Relaxed surfaces of ThAu2 (P6/mmm)

Miller indices refer to the conventional cell with roughly a = 4.8 Å, c = 3.4 Å. A slab's termination, or an adsorbate's site, needn't be the most stable one. Unless it was free, the lattice is the bulk crystal's, which may come from another functional.

A (10-11) slab (8 Au and 4 Th atoms, net moment 0.7 μB), relaxed in r2SCAN:
12
Lattice="4.7795 0 0 2.3898 5.3878 0 0 0 24.4524" pbc="T T F"
Au 2.39 0.182 7.97
Th 4.78 2.077 8.403
Au 2.39 4.307 8.587
Au 2.39 2.261 10.446
Th 4.78 4.483 10.917
Au 4.78 1.22 11.371
Au 2.39 4.431 13.081
Th 2.39 1.169 13.536
Au 4.78 3.391 14.007
Au 4.78 1.345 15.865
Th 2.39 3.575 16.049
Au 2.39 0.082 16.482

A (21-31) slab (16 Au and 8 Th atoms, net moment 0.8 μB), relaxed in r2SCAN with the first 10 atoms held:
24
Lattice="5.894 0 0 2.0987 8.1254 0 0 0 26.0682" pbc="T T F"
Th 6.055 7.22 10.897
Au 3.027 2.204 11.134
Au 3.108 6.517 12.084
Th 5.974 1.502 12.322
Au 5.046 4.611 12.559
Au 3.027 0.799 13.509
Th 2.099 3.908 13.746
Au 7.064 7.018 13.984
Au 5.046 3.205 14.934
Th 4.117 6.315 15.171
Au 5.304 7.404 8.083
Au 7.236 5.357 8.219
Th 1.781 2.228 8.331
Au 4.787 1.82 8.931
Th 4.084 4.757 9.514
Au 2.924 7.875 9.623
Au 1.098 4.112 10.699
Au 1.081 1.298 15.37
Au 7.248 5.66 16.445
Th 3.989 0.653 16.554
Au 3.286 3.59 17.138
Th 6.292 3.182 17.738
Au 0.837 0.053 17.849
Au 4.867 6.131 17.985

A (11-22) slab (16 Au and 8 Th atoms, net moment 1.4 μB), relaxed in r2SCAN:
24
Lattice="5.894 0 0 0 8.2784 0 0 0 25.409" pbc="T T F"
Au 5.079 2.731 7.992
Th 1.919 4.139 8.03
Au 5.079 5.547 7.992
Au 2.91 1.371 9.149
Au 2.91 6.908 9.149
Th 5.73 0 9.25
Au 1.012 2.749 10.608
Th 4.016 4.139 10.641
Au 1.012 5.529 10.608
Th 2.047 0 12.016
Au 4.976 1.376 12.016
Au 4.976 6.902 12.016
Au 3.017 2.763 13.393
Th 0.051 4.139 13.393
Au 3.017 5.516 13.393
Th 3.977 0 14.768
Au 1.087 1.39 14.801
Au 1.087 6.889 14.801
Th 2.263 4.139 16.159
Au 5.083 2.769 16.26
Au 5.083 5.51 16.26
Th 0.179 0 17.379
Au 2.914 1.408 17.417
Au 2.914 6.87 17.417

A (21-32) slab (36 Au and 18 Th atoms, net moment 2.3 μB), relaxed in r2SCAN:
54
Lattice="5.894 0 0 -2.179 19.9821 0 0 0 26.0484" pbc="T T F"
Th -1.772 19.928 8.102
Au 1.123 19.196 8.294
Au 2.809 6.86 8.49
Au -0.814 17.102 8.454
Au 4.576 8.924 8.835
Th -0.037 5.585 9.105
Th 2.101 15.826 9.09
Au 0.602 2.67 9.266
Au 2.712 12.837 9.439
Au -1.01 14.563 9.535
Au 2.732 4.419 9.796
Th -0.025 11.453 10.13
Th 3.825 1.515 10.221
Au 0.924 8.418 10.38
Au 2.799 18.451 10.437
Au 2.833 10.401 10.759
Au 0.949 0.457 11.017
Th 3.807 7.33 11.345
Th -0.219 17.369 11.406
Au 0.845 14.268 11.529
Au 4.816 4.238 11.626
Au 0.886 6.154 12.003
Au 2.726 16.228 12.061
Th 3.708 13.125 12.368
Th 1.859 3.122 12.555
Au 4.746 10.039 12.773
Au 2.873 0.045 12.955
Au 0.761 11.997 13.094
Au 4.783 2.003 13.276
Th 1.776 8.92 13.494
Th 3.642 18.899 13.681
Au 2.748 5.888 14.045
Au -1.271 15.796 13.987
Au 4.712 7.804 14.423
Au 0.61 17.756 14.52
Th 1.674 14.655 14.642
Th -0.173 4.712 14.703
Au 2.686 11.585 15.032
Au 0.802 1.641 15.289
Au -1.344 13.573 15.612
Au 2.711 3.624 15.668
Th -0.19 10.527 15.827
Th 3.659 0.589 15.918
Au 0.903 7.623 16.253
Au 2.466 17.461 16.514
Au -1.257 19.187 16.609
Au 3.033 9.372 16.783
Th 3.671 6.457 16.943
Th -0.646 16.198 16.958
Au 4.952 3.118 17.214
Au 0.826 5.181 17.559
Au 2.269 14.922 17.594
Au 0.332 12.828 17.754
Th 3.228 12.097 17.947

A (11-21) slab (24 Au and 12 Th atoms, net moment 1.3 μB), relaxed in r2SCAN:
36
Lattice="5.894 0 0 -0.1608 11.787 0 0 0 27.4059" pbc="T T F"
Au 0.851 8.797 8.173
Au 2.729 10.786 8.175
Th 5.743 0.145 8.927
Th 5.447 6.06 9.027
Au 2.558 6.668 9.392
Au 5.209 3.04 9.576
Au 4.423 8.816 9.708
Au 3.048 1.212 9.827
Th 2.013 3.972 10.738
Th 1.739 9.79 10.903
Au 0.952 0.978 11.635
Au 0.942 6.843 11.734
Au 4.709 10.806 11.657
Au 4.924 4.82 11.756
Th 3.909 7.808 12.69
Th 3.926 1.885 12.781
Au 0.96 2.92 13.621
Au 2.912 4.887 13.645
Au 0.964 8.732 13.761
Au 2.915 10.7 13.784
Th -0.05 11.735 14.625
Th -0.034 5.811 14.716
Au 4.846 8.8 15.65
Au 5.061 2.814 15.749
Au 2.933 6.776 15.672
Au 3.085 0.854 15.771
Th 2.137 3.829 16.503
Th 1.863 9.647 16.668
Au 0.989 0.62 17.579
Au 5.346 4.803 17.698
Au 4.561 10.579 17.83
Au 1.318 6.951 18.014
Th 4.323 7.56 18.379
Th 4.188 1.688 18.479
Au 1.147 2.834 19.231
Au 3.025 4.823 19.233

A (21-32) slab (18 Au and 9 Th atoms, net moment 1.1 μB), relaxed in r2SCAN with the first 9 atoms held:
27
Lattice="5.894 0 0 1.8575 9.9911 0 0 0 25.6621" pbc="T T F"
Th 3.795 7.344 11.286
Au 4.805 4.275 11.672
Au 6.742 6.201 12.059
Th 1.858 3.132 12.445
Au 2.867 0.062 12.831
Au 4.805 1.989 13.217
Th 1.777 8.91 13.604
Au 2.786 5.841 13.99
Au 4.724 7.767 14.376
Th 2.163 9.93 8.076
Au 5.027 9.18 8.331
Au 3.051 7.045 8.417
Th 5.986 5.68 9.102
Au 0.677 2.717 9.259
Au 2.843 4.543 9.688
Th 3.815 1.568 10.16
Au 6.783 8.401 10.388
Au 0.898 0.433 10.94
Th 5.761 4.674 14.706
Au 0.827 1.639 15.199
Au 2.726 3.603 15.638
Th 3.67 0.585 15.844
Au 6.584 7.602 16.396
Au 2.876 9.267 16.617
Th 3.55 6.37 16.887
Au 4.96 3.033 17.18
Au 6.649 5.126 17.592

A (11-22) slab (32 Au and 16 Th atoms, net moment 2.7 μB), relaxed in r2SCAN:
48
Lattice="5.894 0 0 0 16.5568 0 0 0 26.8074" pbc="T T F"
Au 5.155 11.014 7.979
Th 1.976 12.418 8.049
Au 5.155 13.821 7.979
Au 2.981 9.676 9.146
Au 2.981 15.16 9.146
Th 5.82 8.384 9.336
Th 5.82 16.451 9.336
Au 3.05 1.363 9.41
Au 3.05 6.915 9.41
Au 0.899 2.768 10.484
Au 0.899 5.51 10.484
Th 3.72 4.139 10.635
Au 1.077 11.029 10.65
Th 4.092 12.418 10.662
Au 1.077 13.806 10.65
Th 2.067 0.026 12.037
Au 4.939 1.39 11.975
Au 4.939 6.888 11.975
Th 2.067 8.253 12.037
Au 5.007 9.656 12.034
Au 5.007 15.179 12.034
Au 3.017 2.762 13.408
Th 0.083 4.139 13.362
Au 3.017 5.516 13.408
Au 3.037 11.041 13.399
Th 0.078 12.418 13.445
Au 3.037 13.794 13.399
Au 1.048 1.377 14.773
Au 1.048 6.901 14.773
Th 3.988 8.304 14.77
Au 1.116 9.668 14.832
Au 1.116 15.167 14.832
Th 3.988 16.531 14.77
Th 1.963 4.139 16.145
Au 4.978 2.751 16.157
Au 4.978 5.527 16.157
Th 2.335 12.418 16.172
Au 5.156 11.047 16.324
Au 5.156 13.788 16.324
Au 3.005 9.642 17.398
Au 3.005 15.194 17.398
Th 0.235 0.106 17.471
Th 0.235 8.173 17.471
Au 3.074 1.397 17.662
Au 3.074 6.881 17.662
Au 0.9 2.736 18.828
Th 4.078 4.139 18.758
Au 0.9 5.543 18.828

A (10-12) slab (28 Au and 14 Th atoms, net moment 1.6 μB), relaxed in r2SCAN:
42
Lattice="4.7795 0 0 0 17.9363 0 0 0 26.7632" pbc="T T F"
Th 0 0.162 8.082
Au 0 12.377 8.437
Au 0 3.363 8.614
Au 2.39 1.937 8.9
Au 2.39 10.913 8.958
Th 2.39 5.019 9.524
Th 2.39 13.972 9.496
Au 2.39 17.149 9.626
Au 2.39 8.314 10.018
Au 0 15.976 10.33
Au 0 7.046 10.444
Th 0 10.22 10.825
Th 0 1.37 11.086
Au 0 13.484 11.543
Au 0 4.543 11.578
Au 2.39 12.19 12.039
Au 2.39 3.29 12.12
Th 2.39 15.499 12.539
Th 2.39 6.52 12.652
Au 2.39 9.666 13.114
Au 2.39 0.742 13.171
Au 0 8.429 13.649
Au 0 17.353 13.592
Th 0 11.575 14.112
Th 0 2.595 14.224
Au 0 14.805 14.643
Au 0 5.905 14.724
Au 2.39 4.611 15.22
Au 2.39 13.552 15.185
Th 2.39 16.725 15.677
Th 2.39 7.875 15.938
Au 2.39 11.049 16.319
Au 2.39 2.119 16.433
Au 0 9.781 16.746
Au 0 0.946 17.137
Th 0 13.076 17.239
Th 0 4.122 17.267
Au 0 7.182 17.806
Au 0 16.158 17.863
Au 2.39 14.732 18.149
Au 2.39 5.718 18.326
Th 2.39 17.933 18.681

A (10-10) slab (8 Au and 4 Th atoms, net moment 0.9 μB), relaxed in r2SCAN with the first 4 atoms held:
12
Lattice="3.449 0 0 0 4.7795 0 0 0 30.7971" pbc="T T F"
Au 1.725 2.39 13.329
Th 0 0 14.709
Au 1.725 2.39 16.088
Au 1.725 0 17.468
Au 1.725 2.39 7.97
Au 1.725 0 9.226
Th 0 2.39 10.574
Au 1.725 0 11.972
Th 0 2.39 18.835
Au 1.725 0 20.218
Au 1.725 2.39 21.847
Th 0 0 22.688

A (31-40) slab (18 Au and 9 Th atoms, net moment 0.8 μB), relaxed in r2SCAN:
27
Lattice="3.449 0 0 0 17.2329 0 0 0 25.5694" pbc="T T F"
Au 1.725 14.312 8.188
Th 0 4.599 8.477
Au 1.725 11.575 8.571
Au 1.725 2.078 8.841
Th 0 9.281 9.587
Au 1.725 16.69 9.599
Au 1.725 6.758 9.752
Th 0 13.832 10.611
Au 1.725 4.107 10.903
Au 1.725 11.258 11.426
Th 0 1.362 11.501
Au 1.725 8.528 12.014
Au 1.725 15.877 12.268
Th 0 5.965 12.785
Au 1.725 13.286 13.302
Au 1.725 3.402 13.555
Au 1.725 0.673 14.143
Th 0 10.568 14.068
Au 1.725 7.823 14.666
Th 0 15.331 14.958
Au 1.725 5.173 15.818
Th 0 2.649 15.982
Au 1.725 12.474 15.97
Au 1.725 9.853 16.728
Au 1.725 0.356 16.998
Th 0 7.332 17.093
Au 1.725 14.852 17.382
